Relaxed structures: amorphous Ge39As22Se39

A learned potential made each cell by melting and quenching, and DFT then relaxed it at 0 K.

A cell of the glass, with its volume free (22 As, 39 Ge and 39 Se atoms), relaxed in r2SCAN+rVV10:
100
Lattice="13.821 0 0 0 13.821 0 0 0 13.821" pbc="T T T"
As 5.992 11.181 0.268
Se 11.744 0.168 0.469
Se 2.442 5.38 0.636
Se 2.705 9.591 0.595
Ge 12.021 5.375 0.844
Ge 6.81 8.926 0.879
Ge 3.51 -0.001 1.081
Se 9.685 5.58 1.094
Ge 8.839 3.285 1.232
As 7.852 12.521 1.21
As 5.611 1.32 1.484
Ge 9.805 11.061 1.609
Ge 3.935 11.344 1.741
Se 1.708 1.331 1.873
Se 12.69 3.327 1.881
Ge 2.697 3.508 2.033
As 5.108 3.612 2.119
Se 5.45 7.342 2.077
Se 13.228 6.872 2.303
Se 8.754 8.953 2.342
Se 0.62 12.258 2.544
Ge 3.098 8.31 2.647
Ge 13.018 10.255 3.014
Ge 7.39 0.321 3.121
Se 10.927 11.636 3.548
Ge 13.359 4.863 3.564
Se 3.877 10.271 3.907
Se 9.795 2.949 4.166
Se 1.749 4.051 4.227
Se 7.43 5.581 4.456
Ge 3.287 6.173 4.467
As 6.104 12.491 4.505
Ge 5.852 7.544 4.585
Ge 9.52 0.609 4.657
Ge 7.839 9.165 4.731
Se 5.171 2.222 4.808
Ge 0.403 12.815 4.812
Se 12.587 0.701 4.997
Se 0.103 10.436 5.432
Se 12.171 5.374 5.526
Se 2.476 13.778 5.501
As 8.121 11.448 5.563
Ge 5.66 4.373 5.921
Se 9.646 8.098 5.881
Ge 11.062 3.32 6.139
Se 1.647 7.078 6.123
Ge 5.833 0.395 6.212
Ge 3.248 9.362 6.69
Ge 8.053 6.438 6.791
Se 8.144 0.951 6.931
Ge 12.488 8.937 7.026
Ge 12.281 1.426 7.427
Ge 7.449 3.238 7.499
Se 9.536 4.528 7.709
As 3.664 3.831 7.805
Se 0.07 3.265 7.889
Se 11.362 10.909 7.929
As 2.275 13.672 7.881
Ge 2.827 6.178 8.036
Se 4.694 7.68 7.975
As 4.994 11.201 7.982
As 7.419 11.369 8.005
As 4.716 13.628 8.419
Ge 1.996 2.19 8.644
Se 1.989 10.34 8.744
As 7.813 9.094 8.96
Ge 0.334 8.57 9.147
Ge 10.148 9.65 9.523
Se 10.856 7.348 9.714
As 10.348 0.302 9.804
As 6.982 2.551 9.849
Ge 5.003 3.995 9.835
Se 1.485 6.549 9.916
As 6.229 6.048 10.246
Ge 4.145 10.071 10.176
Se 12.342 12.902 10.459
As 8.431 12.913 10.859
As 8.075 4.44 11.027
Se 10.498 2.325 11.074
Ge 2.235 1.788 11.171
Se 4.565 12.412 11.222
As 7.188 9.761 11.327
Se 13.631 9.285 11.422
Ge 9.472 10.824 11.588
Se 3.47 3.842 11.682
Ge 12.043 7.595 11.771
Se 0.153 2.329 12.162
As 5.071 6.978 12.199
Ge 13.183 0.116 12.41
Se 12.743 5.406 12.381
Ge 2.998 13.603 12.463
As 7.427 7.656 12.67
Se 1.036 12.273 12.721
As 6.147 1.402 12.895
Ge 8.272 0.177 13.048
Ge 7.16 3.678 13.15
Ge 10.103 1.772 13.413
As 11.181 10.716 13.406
Ge 4.928 4.824 13.634
Se 10.73 8.321 13.601

A cell of the glass, with its volume free (22 As, 39 Ge and 39 Se atoms), relaxed in r2SCAN+rVV10:
100
Lattice="13.7286 0 0 0 13.7286 0 0 0 13.7286" pbc="T T T"
As 12.245 10.899 0.001
Ge 7.735 13.042 0.035
Se 8.714 1.501 0.111
As 2.646 3.252 0.223
Se 9.718 5.005 0.321
Se 6.232 10.053 0.258
Ge 5.213 13.21 0.415
Ge 8.252 6.897 0.476
Ge 11.639 8.547 0.699
Ge 2.63 10.239 1.05
Se 9.331 8.945 1.121
Ge 6.927 2.96 1.27
Ge 13.295 1.424 1.679
Ge 13.52 5.317 1.813
Ge 12.934 12.415 1.918
As 2.1 1.646 1.952
Se 6.473 6.539 2.07
Ge 5.866 8.837 2.277
Se 8.012 12.386 2.51
Ge 10.041 4.701 2.682
As 12.65 7.488 2.729
Se 1.334 11.56 2.656
Se 1.914 5.6 2.923
As 12.257 3.441 2.953
Se 3.675 9.222 3.007
Ge 5.538 12.804 2.963
Se 5.731 1.554 3.146
Se 11.219 11.258 3.134
As 9.289 0.472 3.535
Se 8.032 3.82 3.452
As 10.435 6.864 3.75
Ge 2.009 3.362 3.782
Se 7.457 9.531 4.044
Ge 7.415 1.217 4.95
Ge 13.588 3.398 5.04
Ge 10.57 12.695 5.111
Se 3.911 3.219 5.257
As 7.408 7.446 5.288
Se 10.742 9.3 5.562
Ge 8.234 11.609 5.739
Se 0.629 9.693 5.819
Ge 13.697 12.269 5.944
Se 6.283 12.957 5.871
Se 10.065 3.595 5.982
Ge 11.086 5.785 5.986
Se 13.436 5.412 6.326
As 3.177 6.639 6.265
As 13.081 1.419 6.386
Se 4.518 9.982 6.532
Ge 5.362 7.738 6.708
As 2.249 13.06 6.937
Ge 8.924 8.468 6.987
Ge 7.595 2.427 7.232
As 2.944 4.35 7.154
Ge 12.39 9.586 7.265
Ge 2.383 9.65 7.586
Ge 11.316 2.49 7.745
As 7.018 5.048 7.791
Se 7.877 10.441 7.847
As 1.332 1.437 7.904
Se 9.476 0.847 8.015
As 10.199 6.67 8.221
Se 12.475 11.774 8.156
Se 2.408 7.418 8.448
Se 5.463 1.554 8.519
Ge 4.925 3.916 8.626
Se 6.287 7.165 8.838
As 12.337 7.71 8.876
As 2.602 11.737 8.947
Ge 9.589 12.032 9.526
As 13.622 0.96 9.792
Se 7.987 4.199 9.9
As 11.672 3.264 10.063
Se 5.279 9.561 10.375
As 10.111 5.086 10.519
Ge 0.791 12.597 10.502
Ge 9.725 1.651 10.656
Ge 4.75 11.924 10.665
Ge 6.934 1.49 10.843
Ge 11.641 9.049 10.825
Se 7.321 12.719 10.834
Se 4.532 4.27 10.949
Ge 2.917 6.17 11.057
Se 9.4 9.962 11.153
Se 0.718 5.084 11.278
Se 11.102 13.31 11.369
Se 1.584 9.274 11.518
Ge 13.353 10.665 11.523
Ge 2.725 1.864 11.773
Se 7.262 6.873 12.067
Se 11.929 7.306 12.428
Ge 5.398 8.377 12.436
Se 1.752 13.262 12.731
Se 5.08 1.464 12.755
Ge 9.938 11.746 12.887
Ge 3.658 11.747 12.977
Se 12.629 2.286 13.255
Ge 0.449 4.12 13.412
As 3.625 6.907 13.42
As 1.574 8.249 13.685

A cell of the glass, with its volume free (22 As, 39 Ge and 39 Se atoms), relaxed in r2SCAN+rVV10:
100
Lattice="13.8039 0 0 0 13.8039 0 0 0 13.8039" pbc="T T T"
Ge 13.224 2.442 0.066
As 4.604 13.58 0.147
Se 7.365 11.383 0.339
Ge 8.48 1.69 0.367
Ge 8.428 7.163 0.426
Se 10.701 6.469 0.478
As 1.081 0.822 1.02
Se 3.373 6.684 1.199
Ge 12.036 8.374 1.3
Se 6.363 1.939 1.471
Ge 4.837 8.708 1.643
Se 11.272 12.95 1.665
Se 3.184 10.74 1.805
As 12.088 3.623 1.97
Ge 6.686 4.231 2.016
Ge 9.631 11.141 1.978
Ge 9.976 2.336 2.314
Se 7.668 7.781 2.534
Ge 1.139 9.33 2.496
As 2.891 3.39 2.702
As 4.758 4.914 3.535
Se 10.802 8.946 3.502
Ge 10.388 0.258 3.564
Se 8.553 3.881 3.572
Se 4.352 13.646 3.608
Se 13.203 2.445 3.767
Se 0.03 6.216 3.787
Ge 9.724 6.483 3.819
Se 0.206 11.21 3.76
Se 8.214 13.185 3.992
Ge 1.064 4.111 4.219
Se 2.752 8.383 4.348
Ge 3.661 1.91 4.512
Ge 12.472 9.909 4.978
As 5.501 3.317 5.343
Se 5.703 10.463 5.282
Ge 11.91 6.485 5.443
Se 6.119 7.2 5.365
As 8.578 11.308 5.518
Se 11.759 13.712 5.471
Ge 4.82 12.656 5.69
Ge 1.386 7.049 6.029
Ge 8.436 6.868 6.103
Ge 3.574 9.797 6.079
Ge 10.968 11.556 6.054
Se 2.038 1.366 6.167
Ge 1.789 3.741 6.564
As 13.131 8.357 6.747
Se 2.803 11.932 6.757
Se 10.591 2.722 6.983
Se 6.099 0.262 7.134
Ge 4.164 4.389 7.153
Ge 11.986 4.677 7.216
Se 7.835 4.834 7.371
Ge 5.182 6.676 7.532
As 8.382 8.886 7.549
Ge 13.661 11.592 7.735
Ge 7.691 12.333 7.664
Se 3.318 8.344 7.906
Se 0.15 3.847 8.273
Ge 11.13 11.38 8.517
Se 13.558 0.222 8.697
Ge 11.384 1.416 8.799
As 9.648 13.371 9.025
Se 11.182 5.916 9.126
Se 4.799 3.257 9.209
Ge 6.577 8.045 9.202
As 10.192 9.209 9.26
As 6.576 10.785 9.348
Ge 8.975 5.093 9.422
As 2.504 2.661 9.716
Se 1.051 10.95 9.825
Se 0.69 6.927 9.925
As 4.907 12.324 10.323
Ge 12.867 12.345 10.486
As 8.851 2.941 10.656
As 2.881 6.42 10.717
Ge 8.623 10.447 10.726
As 11.367 2.945 10.766
Se 7.972 6.754 10.774
Ge 13.52 8.922 10.911
Se 2.321 0.719 11.06
As 9.726 12.569 11.362
As 3.652 10.536 11.463
Ge 2.269 4.219 11.629
As 5.74 0.309 11.827
Se 11.636 1.248 12.474
Se 0.14 4.438 12.74
Se 4.987 8.909 12.773
Ge 7.878 13.369 12.788
Ge 2.882 7.586 12.889
As 9.013 3.84 12.98
Se 0.944 8.969 13.026
Ge 8.527 9.472 13.005
Se 3.985 3.508 13.115
Ge 2.931 1.405 13.295
As 7.013 5.223 13.503
Ge 2.934 11.824 13.47
Se 0.64 12.636 13.465
Se 10.802 10.104 13.638

A cell of the glass, with its volume free (22 As, 39 Ge and 39 Se atoms), relaxed in r2SCAN+rVV10:
100
Lattice="13.7945 0 0 0 13.7945 0 0 0 13.7945" pbc="T T T"
As 6.961 3.546 0.016
Ge 12.841 6.59 0.092
Ge 10.126 1.259 0.184
Ge 2.323 13.656 0.212
Ge 6.852 0.224 0.379
Se 9.264 12.815 0.566
Ge 13.281 3.092 0.657
Se 1.344 9.963 0.788
Se 12.344 0.933 1.096
Ge 6.767 5.691 1.171
Se 10.588 9.604 1.177
Se 8.931 6.733 1.311
Ge 3.858 11.893 1.494
As 8.625 2.664 1.606
Ge 10.108 4.632 1.569
Se 2.833 4.662 1.775
Ge 12.168 11.298 2.158
Se 2.085 1.103 2.394
Ge 4.563 1.766 2.451
As 13.427 6.515 2.496
Se 5.787 13.189 2.468
Ge 0.638 4.18 2.587
Ge 0.944 8.574 2.69
Se 7.386 9.183 3.112
Ge 0.86 12.751 3.063
Se 6.063 5.397 3.452
Ge 3.708 10.506 3.603
Se 11.162 4.46 3.7
As 10.158 12.066 3.675
Se 2.919 8.278 3.943
Se 13.23 9.878 3.99
As 10.989 0.584 4.064
Ge 11.449 6.945 4.351
Ge 7.12 7.297 4.504
Ge 13.366 0.402 4.709
Ge 5.864 10.099 4.725
As 0.625 2.757 4.802
Ge 3.254 3.318 4.907
Se 2.529 12.226 4.851
Se 7.768 1.444 4.983
Ge 8.795 4.32 5.147
Se 10.559 10.709 5.627
Se 9.08 6.789 5.75
Se 6.624 11.976 5.879
Se 4.206 1.347 6.148
Se 5.598 8.163 6.119
Ge 9.811 0.982 6.159
Se 13.079 6.078 6.306
Se 3.12 5.178 6.497
Ge 13.102 3.685 6.695
Ge 6.389 1.966 6.838
Ge 1.123 11.312 6.83
As 10.542 3.251 6.873
Ge 8.661 11.298 6.925
Se 13.404 13.451 7.007
Se 6.583 4.418 7.107
Se 3.259 12.011 7.917
Se 11.713 8.553 8.242
As 9.253 13.396 8.163
Ge 1.597 0.844 8.334
As 8.221 9.294 8.324
Se 7.03 0.445 8.593
Ge 2.63 4.142 8.562
As 8.088 5.656 8.597
As 0.361 3.226 8.857
Ge 13.093 6.386 8.91
Se 1.635 8.633 8.924
Ge 13.514 10.185 9.022
Ge 9.692 3.873 9.115
As 6.428 10.643 9.403
Se 4.018 2.404 9.458
As 10.219 9.746 9.789
As 5.054 8.642 9.929
Se 11.401 5.077 10.187
Se 3.256 5.784 10.187
Ge 2.782 12.019 10.235
Se 0.888 13.404 10.47
As 6.848 5.438 10.739
Ge 2.906 9.593 10.739
As 8.48 2.456 10.803
Se 4.638 13.271 11.063
Ge 4.605 4.023 11.266
As 7.753 11.157 11.43
As 9.801 7.936 11.451
As 10.488 1.226 11.565
Ge 6.362 7.657 11.794
Se 13.119 10.027 11.793
Ge 10.103 12.428 11.965
As 8.586 4.536 12.208
Se 0.913 6.452 12.407
Ge 1.321 8.802 12.486
Se 0.865 2.76 12.581
Ge 5.952 12.18 12.716
As 8.091 9.136 12.787
Ge 11.58 8.603 13.089
Ge 2.972 3.706 13.323
As 11.595 4.516 13.447
Se 4.262 1.463 13.708
Se 5.076 6.87 13.703
Se 4.905 10.352 13.761

A cell of the glass, with its volume free (22 As, 39 Ge and 39 Se atoms), relaxed in r2SCAN+rVV10:
100
Lattice="13.9517 0 0 0 13.9517 0 0 0 13.9517" pbc="T T T"
Se 6.169 1.454 0.214
Ge 9.214 6.797 0.196
Se 9.264 4.156 0.371
Se 5.955 11.616 0.45
Se 0.07 2.975 0.649
Se 12.456 9.084 0.656
Ge 13.222 0.718 0.844
Se 2.993 13.37 0.855
Ge 3.731 11.046 1.179
Ge 10.755 0.861 1.402
Ge 0.731 9.188 1.463
Ge 8.05 1.06 1.626
Ge 6.124 4.536 1.8
As 3.644 4.859 1.877
Se 10.615 12.512 2.024
As 3.607 7.312 2.139
Ge 1.069 13.437 2.237
Se 11.794 5.951 2.275
Ge 12.797 3.851 2.496
As 1.189 7.049 2.523
Se 7.228 6.331 2.946
Ge 9.314 4.518 3.004
Ge 8.495 12.853 3.03
As 0.997 11.043 3.096
Se 7.25 2.77 3.198
Se 11.189 2.272 3.385
Se 7.574 10.664 3.394
Se 5.085 13.794 3.377
As 3.425 10.749 3.744
Ge 2.832 3.798 3.893
Ge 3.554 1.441 4.335
Se 1.42 0.367 4.438
Se 0.425 3.89 4.366
As 3.744 8.308 4.462
Se 11.805 9.189 4.644
As 1.317 8.021 4.82
Ge 13.222 11.061 4.92
Se 12.025 13.102 5.172
As 8.676 13.598 5.392
Ge 6.254 0.027 5.467
Ge 6.587 6.053 5.534
Ge 8.44 11.074 5.616
Se 8.29 7.813 5.713
Se 3.321 4.885 5.952
As 5.179 2.152 6.083
Ge 1.023 5.843 6.157
Ge 3.11 11.508 6.43
Se 7.856 4.053 6.524
Ge 10.592 10.113 6.524
As 5.339 12.386 7.112
Se 10.939 2.484 7.275
As 6.71 10.384 7.278
As 13.811 11.439 7.281
As 1.489 13.226 7.295
Ge 11.441 12.362 7.486
Ge 9.645 8.077 7.655
Se 3.127 9.38 7.666
Se 0.857 2.785 7.758
Ge 9.629 4.331 8.019
Se 11.089 6.209 8.009
As 4.064 1.807 8.228
Se 7.791 0.819 8.643
Ge 1.042 9.82 8.688
Ge 12.73 2.375 8.816
As 1.882 6.42 8.779
Ge 5.569 0.027 8.935
As 8.378 10.99 9.048
As 5.174 3.725 9.345
As 13.789 7.757 9.283
Se 12.639 0.152 9.626
Ge 1.229 4.211 9.655
As 8.319 8.589 9.72
Ge 1.163 13.572 9.728
Ge 7.199 2.532 10.26
Se 9.087 3.994 10.361
Se 12.89 4.122 10.458
Se 11.775 10.303 10.46
Se 1.548 11.264 10.555
Se 4.653 8.619 10.841
Ge 3.32 3.646 11.023
Ge 2.701 7.196 11.013
Ge 7.11 11.712 11.032
As 5.089 13.152 11.169
Ge 10.144 8.904 11.384
Ge 0.911 1.42 11.542
As 0.443 7.962 11.644
Ge 6.85 0.742 11.987
Se 10.921 6.717 12.19
Se 8.683 13.197 12.167
Se 7.37 6.558 12.332
Ge 13.672 10.411 12.252
Se 3.24 1.781 12.465
Se 3.35 5.491 12.557
Ge 6.914 10.061 12.841
Se 13.676 13.574 12.809
As 5.557 8.013 12.997
Ge 6.926 4.127 13.351
Se 9.238 9.827 13.448
Se 2.327 9.658 13.653
Ge 12.94 6.726 13.797

A cell of the glass, with its volume free (22 As, 39 Ge and 39 Se atoms), relaxed in r2SCAN+rVV10:
100
Lattice="13.8574 0 0 0 13.8574 0 0 0 13.8574" pbc="T T T"
Se 4.37 12.759 0.003
As 4.23 7.794 0.432
Ge 11.653 12.633 0.352
Se 1.262 4.444 0.539
Ge 11.355 6.237 0.784
Se 5.13 2.047 0.918
As 13.35 7.618 0.928
Se 1.75 0.095 1.122
Ge 6.486 12.557 1.163
Se 11.428 3.864 1.262
Ge 12.404 10.004 1.327
Ge 6.812 4.445 1.511
Ge 13.624 1.167 1.809
As 6.525 10.271 1.976
Se 8.837 1.613 2.191
Se 7.573 6.973 2.155
Ge 3.149 1.67 2.303
Ge 6.594 0.849 2.408
Se 11.954 13.516 2.559
As 2.124 3.852 2.791
Ge 9.839 6.538 2.821
As 4.183 10.595 2.812
Ge 4.187 8.073 2.943
Se 0.365 10.318 2.961
Ge 0.173 8.001 3.234
Se 5.098 4.501 3.274
Se 0.237 2.55 3.668
Se 2.233 7.028 3.885
Ge 5.969 6.612 4.16
As 10.575 8.448 4.207
As 9.85 4.572 4.313
As 3.664 0.548 4.482
Se 8.942 12.265 4.456
As 6.007 1.372 4.727
As 12.249 5.049 4.761
Ge 5.073 11.22 5.051
As 12.585 7.472 5.203
Ge 6.798 12.966 5.344
Se 6.347 9.231 5.689
Se 1.573 11.081 5.681
Se 9.463 1.692 5.825
As 8.159 5.536 5.923
Se 3.112 4.312 6.116
Ge 9.376 7.671 6.248
Ge 2.717 2.016 6.355
Se 12.732 0.199 6.565
Ge 4.07 8.221 6.74
Se 11.927 10.518 6.677
Ge 9.804 11.591 6.651
As 3.525 11.875 6.86
As 12.509 4.002 7.036
Ge 13.784 12 7.131
Ge 0.283 2.058 7.15
Ge 8.232 9.672 7.195
Ge 9.248 13.851 7.516
Ge 10.219 3.083 7.627
Se 6.957 13.196 7.744
Se 10.771 6.77 8.03
Se 3.669 1.059 8.311
As 8.981 5.12 8.296
Se 5.12 6.499 8.256
Se 0.971 8.208 8.306
As 4.271 10.117 8.387
Ge 2.961 5.142 8.456
Se 6.613 3.208 9.041
Se 10.051 1.347 9.373
Ge 4.207 3.135 9.422
Ge 13.164 4.621 9.414
Se 7.516 9.313 9.354
Se 0.667 11.965 9.373
Ge 2.107 10.026 9.494
Se 0.42 2.495 9.551
Ge 10.036 9.306 9.826
Ge 0.479 6.733 10.105
Ge 7.541 1.552 10.513
Ge 4.862 7.578 10.538
Se 5.438 12.054 10.526
Se 10.483 11.6 10.694
Se 11.309 4.458 10.943
As 2.575 6.5 11.38
Se 12.842 8.05 11.422
Se 3.432 2.471 11.639
Se 6.19 5.766 11.556
As 9.03 7.988 11.77
Ge 5.754 0.15 11.915
As 2.226 10.232 11.952
Ge 11.055 6.586 12.129
Se 8.189 3.023 12.419
Ge 4.568 10.814 12.361
Ge 3.148 4.536 12.814
Se 11.286 0.865 12.867
Ge 9.855 11.495 12.915
As 7.883 13.027 13.079
Ge 1.926 8.088 13.227
Se 13.526 11.502 13.401
As 6.088 9.229 13.589
Ge 9.024 1.249 13.704
As 12.976 2.65 13.744
Ge 5.234 5.555 13.715
Se 9.63 9.275 13.729
